Relaxed structures from a DFT study of interstitial H near the interface of orthorhombic Hf0.5Zr0.5O2(100) on amorphous SiO2

They can include metastable forms and reference structures, such as a clean host or a free molecule. Learned potentials proposed many of the starting structures, and made any amorphous part.

A periodic cell (HHf25O174Si37Zr25, charge +1), relaxed in r2SCAN:
262
Lattice="11.3069 0 0 0.0483 11.343 0 0 0 25.8547" pbc="T T T"
O 9.684 7.997 0.004
O 11.194 10.258 0.03
O 6.726 1.035 0.087
O 9.345 1.849 0.219
O 2.872 6.015 0.162
O 4.942 7.659 0.224
O 7.265 8.846 0.23
O 0.345 6.787 0.305
O 4.882 4.137 0.384
O 2.453 10.926 0.373
Zr 2.404 1.849 0.957
Zr 9.119 4.164 0.97
Hf 1.097 4.99 0.959
Hf 3.553 9.303 1.069
Zr 11.293 8.598 1.201
Zr 4.638 5.858 1.304
Zr 6.83 10.672 1.294
Hf 5.867 2.799 1.376
Hf 8.222 7.412 1.395
Hf 10.48 0.593 1.455
O 8.8 10.752 1.727
O 4.24 1.606 1.772
O 10.911 3.702 1.822
O 6.597 6.202 1.851
O 1.864 8.448 1.877
O 7.679 3.319 2.401
O 2.015 3.415 2.438
O 5.301 10.083 2.403
O 0.94 1.089 2.46
O 8.895 5.615 2.576
O 9.897 7.932 2.56
O 6.479 1.022 2.715
O 3.192 5.583 2.659
O 4.161 7.907 2.653
O 11.036 10.238 2.689
O 0.693 6.139 2.921
O 7.468 8.715 2.932
O 5.279 4.034 2.991
O 3.008 10.726 3.026
O 9.779 1.632 3.086
Zr 4.593 0.512 3.629
Zr 0.256 2.86 3.627
Zr 2.423 7.334 3.631
Zr 7.059 5.125 3.658
Zr 9.268 9.701 3.736
Hf 7.942 1.818 4.015
Hf 3.417 4.085 4.03
Hf 10.307 6.309 4.024
Hf 5.644 8.596 3.968
Hf 1.26 10.885 3.995
O 3.489 1.993 4.447
O 10.329 4.248 4.505
O 5.822 6.536 4.457
O 1.238 8.799 4.494
O 8.086 11.111 4.511
O 0.502 1.289 5.03
O 7.293 3.561 5.047
O 5.061 10.344 5.032
O 2.749 5.82 5.126
O 9.568 8.098 5.056
O 1.674 3.562 5.232
O 8.469 5.835 5.214
O 6.176 1.303 5.32
O 3.941 8.088 5.259
O 10.712 10.389 5.274
O 9.165 2.02 5.744
O 4.685 4.258 5.707
O 0.186 6.527 5.714
O 6.968 8.818 5.657
O 2.475 11.088 5.716
Zr 2.305 1.809 6.299
Zr 9.105 4.088 6.307
Zr 4.571 6.353 6.295
Zr 0.074 8.639 6.285
Zr 6.851 10.9 6.295
Hf 10.361 0.642 6.621
Hf 8.12 7.433 6.599
Hf 3.651 9.686 6.624
Hf 5.855 2.884 6.668
Hf 1.363 5.142 6.671
O 6.43 6.235 7.1
O 1.929 8.562 7.126
O 4.138 1.741 7.18
O 10.949 3.979 7.16
O 8.68 10.837 7.164
O 0.826 1.135 7.606
O 9.892 7.961 7.644
O 7.623 3.44 7.718
O 3.148 5.663 7.701
O 5.407 10.241 7.664
O 8.78 5.697 7.844
O 11.036 10.227 7.834
O 1.992 3.401 7.943
O 4.28 7.987 7.865
O 6.529 1.167 7.977
O 0.751 6.274 8.345
O 7.511 8.569 8.32
O 9.762 1.761 8.42
O 5.235 3.958 8.422
O 3.063 10.823 8.377
Zr 6.941 5.23 8.923
Zr 2.507 7.444 8.894
Zr 9.214 9.751 8.898
Zr 4.748 0.651 8.978
Zr 0.175 2.896 8.966
Hf 10.208 6.437 9.19
Hf 1.217 10.84 9.156
Hf 5.702 8.716 9.3
Hf 7.93 1.94 9.362
Hf 3.422 4.051 9.364
O 1.206 8.782 9.649
O 5.693 6.619 9.683
O 10.305 4.371 9.822
O 3.522 1.979 9.989
O 8.274 11.289 9.964
O 0.622 1.226 10.124
O 9.606 8.172 10.239
O 2.725 5.838 10.268
O 5.15 10.474 10.269
O 7.299 3.718 10.421
O 8.41 5.996 10.408
O 10.71 10.398 10.373
O 3.892 8.218 10.547
O 6.184 1.471 10.64
O 1.599 3.559 10.64
O 7.027 8.965 10.94
O 11.311 6.564 11.024
O 9.167 2.222 11.148
O 4.659 4.309 11.061
O 2.258 10.851 11.13
Zr 2.18 1.567 11.532
Zr 9.043 4.299 11.508
Zr 4.456 6.419 11.464
Zr 0.144 8.686 11.459
Hf 10.011 0.434 11.683
Zr 6.75 10.977 11.695
Hf 8.246 7.581 11.847
Hf 1.233 5.287 11.868
Hf 5.908 3.064 12.131
O 6.391 6.404 12.163
O 1.842 8.242 12.294
Hf 3.367 9.527 12.316
O 10.868 4.011 12.525
O 0.274 1.5 12.632
O 8.479 11.126 12.599
O 3.011 5.823 12.853
O 9.898 8.211 12.896
O 3.483 1.005 12.977
O 8.787 5.835 13.007
O 10.993 10.354 12.96
O 5.18 10.404 13.107
O 6.098 1.286 13.156
O 7.455 3.836 13.246
O 4.621 7.773 13.19
O 1.897 3.293 13.286
Si 0.282 2.894 13.429
O 7.297 8.324 13.534
O 4.538 3.436 13.599
Si 6.114 7.273 13.578
Si 4.804 0.52 13.799
O 0.798 5.873 13.792
Si 10.347 9.306 14.032
Si 7.818 5.183 14.16
O 2.711 9.885 14.176
Si 2.277 6.138 14.342
Si 3.163 3.523 14.403
O 6.497 6.059 14.629
O 0.314 8.738 14.835
O 11.035 2.707 14.887
O 9.216 9.627 15.146
O 2.885 4.898 15.198
O 2.548 7.46 15.204
Si 1.889 8.944 15.183
O 4.768 0.683 15.427
O 2.856 2.357 15.494
O 8.699 5 15.501
O 0.368 0.297 15.974
Si 11.067 1.769 16.2
Si 4.101 1.838 16.381
O 9.535 7.369 16.462
O 9.512 1.569 16.608
O 5.045 3.168 16.555
Si 9.236 8.959 16.637
Si 9.422 5.782 16.733
O 1.811 9.561 16.702
O 10.815 5.016 17.062
Si 0.573 10.502 17.143
O 0.546 2.624 17.326
O 7.495 3.092 17.315
O 7.814 9.16 17.45
O 10.472 9.699 17.408
Si 6.037 3.601 17.755
O 3.689 1.395 17.896
Si 8.695 2.184 17.85
Si 11.089 3.809 18.122
O 8.645 5.585 18.126
O 6.1 5.175 18.163
O 0.898 11.335 18.5
O 8.057 0.963 18.693
O 9.731 3.099 18.708
Si 7.09 8.918 18.905
Si 7.347 5.82 19.015
O 5.574 2.766 19.065
O 5.475 9.065 19.186
O 0.669 4.314 19.348
O 7.326 7.389 19.332
Si 4.265 1.863 19.352
O 1.262 6.899 19.68
O 7.792 9.972 19.927
Si 8.47 0.06 19.951
Si 0.341 10.953 19.963
O 0.552 9.376 20.078
O 10.089 11.267 20.077
O 4.76 0.566 20.169
O 3.294 2.66 20.396
O 7.475 5.053 20.434
Si 1.158 5.435 20.368
O 3.083 8.721 20.393
Si 1.546 8.229 20.564
Si 4.687 8.777 20.596
O 2.634 5.112 20.915
O 0.996 0.442 21.142
O 5.077 4.354 21.221
O 8.054 0.893 21.284
O 5.192 7.43 21.344
Si 3.554 3.913 21.43
Si 4.677 0.14 21.727
Si 6.569 4.648 21.698
O 0.183 5.517 21.665
O 5.05 9.92 21.7
O 1.081 7.937 22.093
Si 7.178 1.683 22.321
O 7.203 3.263 22.291
O 3.269 0.437 22.386
Si 1.692 0.66 22.567
O 5.774 0.999 22.595
O 6.502 5.78 22.848
Si 0.456 6.621 22.829
Si 5.456 7.029 22.897
O 3.359 3.672 23.025
O 1.375 2.138 23.152
H 9.108 1.247 23.52
O 8.177 1.405 23.749
O 4.085 6.675 23.652
O 10.4 6.783 23.675
O 6.16 8.236 23.737
O 1.217 10.927 23.671
O 1.614 6.204 23.859
Si 2.493 2.86 24.136
Si 2.821 6.95 24.666
O 3.297 1.738 24.957
O 2.66 8.482 25.153
Si 5.872 8.687 25.247
Si 10.191 6.456 25.265
Si 1.148 11.091 25.267
Si 7.923 1.919 25.372
O 1.858 3.592 25.488
O 10.681 4.807 25.519
O 7.443 3.416 25.607
O 5.207 10.114 25.634
O 0.587 1.218 25.778
O 8.636 5.911 25.81

A periodic cell (HHf25O174Si37Zr25, charge -1), relaxed in r2SCAN:
262
Lattice="11.3069 0 0 0.0483 11.343 0 0 0 25.8547" pbc="T T T"
O 2.908 5.968 0.131
O 6.66 1.085 0.196
O 5.015 7.578 0.159
O 9.243 1.854 0.324
O 7.311 8.845 0.265
O 4.92 4.148 0.388
O 0.357 6.744 0.355
O 2.608 10.922 0.633
Zr 2.445 1.507 0.855
Hf 1.141 4.885 0.941
Hf 3.528 9.249 0.934
Zr 9.112 4.11 0.961
Zr 11.303 8.674 1.09
Zr 4.669 5.848 1.306
Zr 6.807 10.697 1.296
Hf 5.88 2.802 1.398
Hf 8.267 7.393 1.398
Hf 10.453 0.624 1.502
O 10.902 3.671 1.834
O 8.76 10.764 1.816
O 4.23 1.671 1.856
O 6.626 6.202 1.867
O 1.845 8.438 1.854
O 5.307 10.118 2.429
O 0.911 1.09 2.486
O 7.679 3.342 2.451
O 1.987 3.433 2.51
O 9.952 7.953 2.513
O 3.187 5.6 2.637
O 8.916 5.621 2.596
O 4.178 7.919 2.621
O 11.049 10.232 2.657
O 6.491 1.038 2.768
O 5.275 4.082 3.016
O 0.715 6.121 2.985
O 7.487 8.661 2.976
O 9.771 1.638 3.155
O 3.021 10.776 3.248
Zr 0.277 2.875 3.63
Zr 2.416 7.351 3.582
Zr 4.596 0.551 3.664
Zr 7.068 5.141 3.662
Zr 9.261 9.706 3.709
Hf 7.938 1.826 4.039
Hf 3.391 4.097 4.006
Hf 10.325 6.318 4.008
Hf 5.63 8.618 3.955
Hf 1.235 10.902 4.017
O 3.502 2.023 4.529
O 10.327 4.26 4.535
O 5.814 6.554 4.471
O 1.222 8.796 4.503
O 8.087 11.106 4.554
O 9.571 8.1 5.046
O 0.501 1.309 5.066
O 7.287 3.574 5.078
O 2.747 5.838 5.12
O 5.069 10.36 5.075
O 8.459 5.847 5.231
O 1.67 3.579 5.273
O 3.935 8.111 5.253
O 10.694 10.402 5.277
O 6.175 1.314 5.363
O 4.679 4.279 5.736
O 6.958 8.823 5.685
O 9.154 2.032 5.793
O 0.164 6.532 5.754
O 2.413 11.092 5.819
Zr 2.306 1.823 6.318
Zr 9.11 4.103 6.304
Zr 4.57 6.365 6.27
Zr 0.076 8.644 6.269
Zr 6.853 10.902 6.304
Hf 10.367 0.652 6.622
Hf 8.121 7.442 6.587
Hf 3.648 9.699 6.622
Hf 5.849 2.907 6.674
Hf 1.364 5.157 6.665
O 6.427 6.249 7.118
O 1.929 8.552 7.135
O 4.138 1.757 7.226
O 10.949 3.991 7.19
O 8.683 10.853 7.196
O 0.811 1.159 7.641
O 7.618 3.456 7.741
O 3.146 5.676 7.708
O 9.885 7.978 7.65
O 5.403 10.254 7.693
O 11.046 10.233 7.834
O 8.782 5.709 7.855
O 4.283 8.001 7.874
O 6.532 1.175 8.008
O 1.994 3.412 7.97
O 7.512 8.582 8.344
O 5.237 3.977 8.448
O 0.754 6.281 8.371
O 3.07 10.825 8.419
O 9.76 1.771 8.454
Zr 6.941 5.248 8.919
Zr 2.509 7.453 8.886
Zr 9.22 9.76 8.893
Zr 4.748 0.659 8.989
Zr 0.174 2.908 8.973
Hf 10.209 6.45 9.186
Hf 1.214 10.857 9.153
Hf 5.7 8.732 9.301
Hf 7.928 1.956 9.363
Hf 3.422 4.068 9.363
O 5.691 6.635 9.701
O 1.212 8.794 9.658
O 10.302 4.386 9.839
O 3.528 1.994 10.018
O 8.286 11.302 9.997
O 0.626 1.236 10.145
O 9.611 8.181 10.249
O 2.729 5.85 10.281
O 5.153 10.482 10.297
O 7.296 3.731 10.436
O 8.407 6.01 10.416
O 10.713 10.408 10.372
O 3.893 8.231 10.566
O 6.187 1.481 10.661
O 1.596 3.573 10.659
O 11.314 6.577 11.035
O 7.028 8.975 10.962
O 4.658 4.322 11.079
O 2.255 10.86 11.148
O 9.163 2.238 11.171
Zr 2.18 1.579 11.539
Zr 9.043 4.311 11.508
Zr 4.462 6.43 11.469
Zr 0.152 8.698 11.453
Hf 10.001 0.444 11.677
Zr 6.758 10.987 11.704
Hf 8.249 7.591 11.846
Hf 1.234 5.299 11.87
Hf 5.908 3.07 12.125
O 6.399 6.406 12.176
O 1.845 8.255 12.309
Hf 3.371 9.539 12.307
O 10.868 4.027 12.536
O 0.267 1.509 12.639
O 8.485 11.137 12.623
O 3.01 5.833 12.862
O 9.905 8.216 12.896
O 3.481 1.011 12.99
O 8.79 5.842 13.015
O 10.999 10.364 12.954
O 5.182 10.407 13.116
O 6.095 1.294 13.172
O 4.628 7.772 13.208
O 1.894 3.299 13.3
O 7.452 3.838 13.25
Si 0.277 2.903 13.43
O 4.541 3.448 13.607
Si 6.122 7.274 13.588
O 7.306 8.324 13.55
Si 4.802 0.521 13.805
O 0.798 5.883 13.804
Si 10.355 9.315 14.022
Si 7.82 5.181 14.159
O 2.723 9.891 14.184
Si 2.279 6.148 14.347
Si 3.167 3.534 14.406
O 6.506 6.06 14.642
O 0.319 8.751 14.835
O 11.02 2.71 14.885
O 9.219 9.628 15.132
O 2.889 4.909 15.205
O 2.546 7.467 15.217
Si 1.894 8.956 15.185
O 4.758 0.668 15.435
O 2.87 2.371 15.499
O 8.708 4.973 15.492
O 0.367 0.29 15.945
Si 11.082 1.767 16.193
Si 4.104 1.831 16.386
O 9.53 7.352 16.439
O 9.543 1.56 16.637
O 5.089 3.128 16.568
Si 9.231 8.944 16.614
Si 9.436 5.762 16.716
O 1.805 9.572 16.707
O 10.841 5.017 17.038
Si 0.55 10.502 17.129
O 0.587 2.632 17.293
O 7.532 3.034 17.383
O 7.805 9.147 17.406
O 10.465 9.677 17.392
Si 6.064 3.533 17.793
O 3.653 1.4 17.889
Si 8.758 2.155 17.913
Si 11.143 3.817 18.103
O 8.661 5.543 18.101
O 6.117 5.111 18.183
O 0.772 0.029 18.469
O 9.804 3.104 18.721
O 8.181 0.925 18.767
Si 7.125 8.894 18.883
Si 7.372 5.782 19.005
O 5.582 2.674 19.076
O 5.516 9.041 19.178
O 0.755 4.34 19.294
O 7.358 7.357 19.269
Si 4.245 1.809 19.361
O 1.365 6.905 19.682
O 7.87 9.905 19.899
Si 8.518 0.007 20.048
O 0.696 9.394 20.038
Si 0.388 10.96 19.97
O 4.641 0.457 20.125
O 10.138 11.184 20.217
O 3.324 2.638 20.422
O 7.528 5.051 20.427
Si 1.232 5.434 20.353
O 3.177 8.696 20.482
Si 1.629 8.228 20.588
Si 4.787 8.762 20.626
O 2.692 5.09 20.92
O 1.125 0.491 21.055
O 5.134 4.341 21.199
O 7.996 0.771 21.346
O 5.311 7.406 21.342
Si 3.62 3.895 21.443
O 0.223 5.511 21.621
Si 4.707 0.107 21.712
Si 6.639 4.586 21.691
O 5.213 9.911 21.692
O 1.081 7.929 22.087
O 7.293 3.217 22.213
O 3.294 0.231 22.422
Si 7.228 1.632 22.44
Si 1.747 0.601 22.538
O 5.706 1.106 22.488
O 6.569 5.718 22.847
Si 0.487 6.589 22.815
Si 5.545 6.979 22.896
O 3.426 3.661 23.032
O 1.477 2.085 23.133
O 4.141 6.638 23.602
O 1.127 10.901 23.588
O 10.447 6.722 23.682
O 6.259 8.177 23.738
O 7.993 1.378 23.834
O 1.665 6.153 23.811
H 10.134 0.501 23.918
Si 2.568 2.824 24.139
Si 2.877 6.876 24.626
Si 0.007 0.093 24.673
O 3.395 1.697 24.923
O 2.692 8.414 25.09
Si 5.951 8.641 25.244
Si 7.868 1.905 25.33
Si 10.238 6.401 25.284
O 1.885 3.547 25.449
O 10.705 4.752 25.518
O 5.252 10.057 25.601
O 0.472 1.236 25.747
O 7.427 3.422 25.654
O 8.673 5.884 25.828
O 9.714 7.962 25.813
O 10.921 10.346 25.818

A periodic cell (HHf25O174Si37Zr25, charge -1), relaxed in r2SCAN:
262
Lattice="11.3069 0 0 0.0483 11.343 0 0 0 25.8547" pbc="T T T"
O 9.722 8.018 0
O 2.905 6.023 0.148
O 11.204 10.303 0.058
O 6.846 1.113 0.157
O 4.977 7.669 0.22
O 7.296 8.861 0.249
O 0.374 6.8 0.314
O 9.359 1.97 0.362
O 4.907 4.124 0.4
O 2.472 10.934 0.361
Zr 2.468 1.862 0.938
Hf 1.126 4.982 0.914
Zr 9.146 4.149 0.955
Hf 3.593 9.311 1.024
Zr 11.324 8.627 1.191
Zr 6.869 10.738 1.228
Hf 5.985 2.792 1.332
Zr 4.678 5.849 1.278
Hf 10.494 0.643 1.436
Hf 8.261 7.425 1.394
O 8.827 10.757 1.742
O 4.304 1.606 1.754
O 10.96 3.736 1.843
O 6.625 6.216 1.847
O 1.897 8.475 1.871
O 2.073 3.439 2.426
O 5.363 10.124 2.385
O 0.967 1.12 2.464
O 7.726 3.356 2.451
O 8.922 5.644 2.591
O 4.193 7.957 2.647
O 9.942 7.953 2.556
O 6.527 1.058 2.734
O 3.248 5.621 2.662
O 11.068 10.258 2.696
O 0.735 6.167 2.942
O 5.321 4.052 2.998
O 7.517 8.679 2.977
O 3.041 10.761 3.033
O 9.823 1.643 3.129
Zr 4.634 0.543 3.599
Zr 0.297 2.884 3.613
Zr 7.082 5.146 3.646
Zr 2.453 7.363 3.607
Zr 9.292 9.727 3.714
Hf 5.676 8.627 3.945
Hf 7.98 1.847 4.017
Hf 3.463 4.107 4.007
Hf 10.337 6.329 4.009
Hf 1.286 10.915 3.977
O 3.518 2.014 4.447
O 10.357 4.268 4.519
O 5.838 6.563 4.463
O 1.269 8.822 4.499
O 8.114 11.129 4.525
O 0.533 1.312 5.037
O 5.089 10.37 5.022
O 7.318 3.589 5.069
O 2.776 5.845 5.123
O 9.595 8.12 5.055
O 1.705 3.587 5.227
O 8.491 5.86 5.223
O 6.203 1.328 5.329
O 3.964 8.117 5.255
O 10.734 10.413 5.275
O 4.708 4.282 5.714
O 0.204 6.55 5.725
O 6.982 8.841 5.675
O 2.492 11.109 5.724
O 9.186 2.045 5.769
Zr 2.328 1.831 6.283
Zr 9.127 4.115 6.299
Zr 4.593 6.38 6.275
Zr 0.095 8.661 6.268
Zr 6.873 10.921 6.283
Hf 10.389 0.661 6.609
Hf 8.144 7.456 6.586
Hf 3.673 9.709 6.606
Hf 5.882 2.909 6.659
Hf 1.387 5.164 6.654
O 6.449 6.26 7.105
O 1.947 8.586 7.131
O 4.16 1.763 7.18
O 10.971 4.002 7.166
O 8.699 10.862 7.174
O 0.845 1.159 7.603
O 9.908 7.985 7.646
O 7.642 3.464 7.728
O 3.165 5.687 7.7
O 5.421 10.266 7.656
O 8.797 5.72 7.848
O 11.054 10.246 7.832
O 2.013 3.421 7.936
O 4.297 8.011 7.862
O 6.549 1.188 7.981
O 0.766 6.29 8.348
O 7.528 8.593 8.329
O 9.781 1.78 8.431
O 5.251 3.982 8.419
O 3.08 10.843 8.381
Zr 6.951 5.256 8.915
Zr 2.518 7.467 8.884
Zr 9.233 9.771 8.889
Zr 4.759 0.678 8.964
Zr 0.19 2.92 8.953
Hf 1.233 10.855 9.149
Hf 10.223 6.457 9.186
Hf 3.434 4.083 9.345
Hf 5.714 8.74 9.288
Hf 7.947 1.962 9.353
O 5.699 6.646 9.682
O 1.209 8.794 9.653
O 10.313 4.387 9.828
O 3.536 2.007 9.989
O 8.296 11.309 9.979
O 0.639 1.244 10.109
O 9.611 8.19 10.241
O 2.725 5.861 10.265
O 5.168 10.497 10.253
O 7.304 3.736 10.414
O 8.414 6.015 10.408
O 10.721 10.417 10.373
O 3.895 8.246 10.55
O 6.194 1.489 10.632
O 1.6 3.581 10.63
O 7.028 8.984 10.948
O 4.669 4.344 11.039
O 11.31 6.578 11.029
O 2.255 10.865 11.127
O 9.165 2.239 11.155
Zr 2.172 1.595 11.515
Zr 9.041 4.316 11.507
Zr 4.454 6.446 11.456
Zr 0.139 8.704 11.459
Hf 9.993 0.443 11.681
Zr 6.745 10.995 11.689
Hf 8.243 7.593 11.845
Hf 1.224 5.293 11.872
Hf 5.904 3.079 12.099
O 6.388 6.419 12.159
O 1.836 8.263 12.3
Hf 3.349 9.55 12.325
O 10.846 4.022 12.547
O 0.271 1.512 12.614
O 8.465 11.15 12.612
O 2.998 5.853 12.842
O 3.47 1.014 12.949
O 9.898 8.211 12.892
O 8.775 5.843 13.013
O 10.968 10.363 12.965
O 6.075 1.306 13.147
O 5.171 10.416 13.092
O 7.442 3.841 13.223
O 4.618 7.782 13.198
O 1.856 3.338 13.269
Si 0.249 2.889 13.444
O 4.518 3.478 13.54
O 7.293 8.331 13.534
Si 6.112 7.279 13.579
Si 4.783 0.531 13.783
O 0.791 5.905 13.791
Si 10.337 9.303 14.039
Si 7.805 5.173 14.158
O 2.698 9.909 14.189
Si 2.271 6.181 14.336
Si 3.152 3.576 14.353
O 6.492 6.061 14.624
O 0.313 8.745 14.83
O 10.947 2.64 14.875
O 9.196 9.58 15.148
O 2.896 4.939 15.175
O 2.542 7.494 15.212
Si 1.874 8.98 15.211
O 4.705 0.672 15.401
O 2.83 2.391 15.393
O 8.674 4.932 15.491
O 0.303 0.266 15.972
Si 11.002 1.737 16.228
Si 4.027 1.852 16.326
O 9.501 7.297 16.442
O 5.063 3.102 16.529
Si 9.206 8.889 16.636
O 9.484 1.506 16.734
Si 9.375 5.714 16.744
O 1.773 9.59 16.728
O 10.783 4.986 17.078
Si 0.499 10.496 17.175
O 0.53 2.624 17.288
O 7.784 9.065 17.427
O 10.442 9.62 17.403
O 7.471 2.934 17.473
O 3.411 1.472 17.762
Si 5.985 3.421 17.833
Si 8.708 2.088 18.037
Si 11.092 3.785 18.141
O 8.566 5.476 18.099
O 6.044 4.987 18.272
O 0.657 0.042 18.514
O 9.769 3.075 18.779
Si 7.104 8.811 18.908
O 8.149 0.913 18.969
O 5.414 2.482 19.011
Si 7.309 5.679 19.067
O 5.489 8.986 19.136
Si 3.994 1.744 19.27
O 0.714 4.302 19.328
O 7.293 7.264 19.302
O 1.285 6.869 19.668
O 4.027 0.269 19.898
O 7.841 9.813 19.926
O 0.67 9.367 19.99
Si 0.307 10.924 20.02
Si 8.482 11.272 20.235
O 10.07 11.094 20.323
O 3.192 2.667 20.357
Si 1.192 5.411 20.37
O 3.142 8.628 20.418
O 7.515 4.943 20.484
Si 1.595 8.201 20.544
Si 4.744 8.769 20.583
O 2.658 5.104 20.936
O 1.048 0.421 21.133
O 5.095 4.338 21.129
Si 3.595 3.878 21.39
O 5.279 7.449 21.358
Si 4.542 0.169 21.451
O 7.916 0.524 21.599
O 5.586 1.348 21.608
O 5.118 9.989 21.579
Si 6.583 4.477 21.741
O 0.204 5.508 21.659
O 1.072 7.941 22.064
O 7.135 3.133 22.373
O 3.292 0.332 22.452
Si 1.725 0.625 22.57
Si 7.01 1.478 22.601
O 6.485 5.686 22.844
Si 0.473 6.622 22.811
Si 5.516 6.978 22.886
O 3.417 3.663 23.001
O 1.441 2.114 23.151
O 4.117 6.69 23.64
H 6.209 0.87 23.696
O 10.428 6.787 23.677
O 1.206 10.918 23.683
O 8.373 1.562 23.768
O 1.637 6.224 23.848
O 6.234 8.171 23.751
Si 2.555 2.851 24.106
Si 2.857 6.953 24.645
O 3.358 1.754 24.968
O 2.691 8.483 25.149
Si 8.042 1.964 25.236
Si 5.924 8.682 25.232
Si 10.223 6.468 25.266
Si 1.153 11.123 25.264
O 1.907 3.602 25.459
O 10.717 4.817 25.517
O 5.247 10.112 25.604
O 7.484 3.447 25.675
O 0.626 1.252 25.792
O 8.677 5.931 25.819
